Relaxed structures: Im-3m Cr(100) on Fm-3m CaS(100)

2 cells of Cr(100) on 1 of CaS(100), with [01-1] along [011]; the film is strained by −3.7% and −3.7% in the plane and +4.0% along its normal. The learned potential PET-MAD placed the film on the substrate, for up to three pairs of terminations. DFT then relaxed up to 6 Å on each side of the interface, with the rest of the substrate held and the rest of the film rigid, and the same atoms of each slab alone.

The interface (Ca7Cr16S7), relaxed in r2SCAN+rVV10:
30
Lattice="4.0193 0 0 0 4.0193 0 0 0 43.2" pbc="T T F"
S 2.013 2.008 6.578
Ca 0.003 4.017 6.659
Ca 2.012 2.009 9.418
S 0.001 4.019 9.452
Ca 0 0 12.275
S 2.01 2.01 12.275
S 0 0 15.117
Ca 2.01 2.01 15.117
Ca 0 0 17.959
S 2.01 2.01 17.959
S 0.003 0.001 20.773
Ca 2.014 2.01 20.783
Ca 0.011 0 23.513
S 2.016 2.011 23.757
Cr 0.034 2.005 26.049
Cr 2.039 4.013 26.049
Cr 0.029 4.014 27.523
Cr 2.04 2.004 27.555
Cr 0.03 2.005 29.039
Cr 2.039 4.014 29.039
Cr 2.039 2.005 30.53
Cr 0.029 4.015 30.519
Cr 0.029 2.005 32.003
Cr 2.039 4.015 32.003
Cr 2.039 2.005 33.538
Cr 0.029 4.015 33.538
Cr 0.029 2.005 35.073
Cr 2.039 4.015 35.073
Cr 2.039 2.005 36.608
Cr 0.029 4.015 36.608

The strained slab of Im-3m Cr(100) alone (Cr16), relaxed in r2SCAN+rVV10:
16
Lattice="4.0193 0 0 0 4.0193 0 0 0 24" pbc="T T F"
Cr 0.029 2.005 6.745
Cr 2.039 4.014 6.745
Cr 2.039 2.005 8.252
Cr 0.029 4.015 8.252
Cr 0.029 2.005 9.769
Cr 2.039 4.014 9.769
Cr 2.039 2.005 11.269
Cr 0.029 4.015 11.269
Cr 0.029 2.005 12.768
Cr 2.039 4.015 12.768
Cr 2.039 2.005 14.303
Cr 0.029 4.015 14.303
Cr 0.029 2.005 15.838
Cr 2.039 4.015 15.838
Cr 2.039 2.005 17.373
Cr 0.029 4.015 17.373
